Relaxed structures: Fm-3m TiC(100) on P42/mnm RuO2(110)

2 cells of TiC(100) on 1 of RuO2(110), with [011] along [001]; the film is strained by +3.3% and +1.7% in the plane and −1.0% along its normal. The learned potential PET-MAD placed the film on the substrate, for up to three pairs of terminations. DFT then relaxed up to 6 Å on each side of the interface, with the rest of the substrate held and the rest of the film rigid, and the same atoms of each slab alone.

The interface (12 C, 16 O, 8 Ru and 12 Ti atoms), relaxed in r2SCAN+rVV10:
48
Lattice="3.1103 0 0 0 6.3195 0 0 0 38.4" pbc="T T F"
O 3.106 0.005 7.344
Ru 1.553 0.001 8.436
O 1.556 1.961 8.468
O 1.558 4.363 8.467
Ru 0.002 3.162 8.612
O 0.002 0.001 9.726
O 3.109 3.159 10.481
Ru 0.001 0.002 11.666
O 1.556 1.221 11.68
Ru 1.555 3.16 11.695
O 1.557 5.1 11.682
O 0 3.16 12.915
O 0 0 13.616
Ru 0 3.193 14.783
O 1.555 4.424 14.787
Ru 1.555 0.018 14.914
O 1.555 1.951 14.858
O 0 0.004 16.169
O 3.11 3.377 16.679
Ru 1.555 3.325 17.811
O 1.555 1.425 17.951
Ru 0 0.222 18.244
O 1.555 5.223 18.378
O 0 3.161 19.214
C 0 0.668 20.354
Ti 1.555 2.207 20.442
C 0 3.883 20.413
Ti 1.555 5.493 20.414
Ti 0 0.644 22.529
C 1.555 2.226 22.5
Ti 0 3.811 22.519
C 1.555 5.386 22.516
C 0 0.644 24.644
Ti 1.555 2.232 24.645
C 0 3.798 24.645
Ti 1.555 5.389 24.648
Ti 3.109 0.645 26.784
C 1.556 2.222 26.791
Ti 3.109 3.805 26.784
C 1.556 5.382 26.791
C 3.109 0.642 28.923
Ti 1.555 2.225 28.91
C 3.109 3.802 28.923
Ti 1.555 5.385 28.91
Ti 3.109 0.644 30.974
Ti 3.109 3.803 30.974
C 1.555 2.222 31.067
C 1.555 5.382 31.067

The strained slab of Fm-3m TiC(100) alone (12 C and 12 Ti atoms), relaxed in r2SCAN+rVV10:
24
Lattice="3.1103 0 0 0 6.3195 0 0 0 24" pbc="T T F"
C 3.109 0.707 6.647
C 3.109 3.867 6.647
Ti 1.554 2.288 6.736
Ti 1.554 5.448 6.736
Ti 3.11 0.708 8.802
C 1.554 2.288 8.785
Ti 3.11 3.868 8.802
C 1.554 5.447 8.785
C 3.11 0.708 10.921
Ti 1.555 2.288 10.933
C 3.11 3.867 10.921
Ti 1.555 5.448 10.933
Ti 3.109 0.709 13.068
C 1.556 2.286 13.075
Ti 3.109 3.869 13.068
C 1.556 5.446 13.075
C 3.109 0.706 15.206
Ti 1.555 2.289 15.194
C 3.109 3.866 15.206
Ti 1.555 5.449 15.194
Ti 3.109 0.708 17.258
Ti 3.109 3.867 17.258
C 1.555 2.286 17.35
C 1.555 5.446 17.35
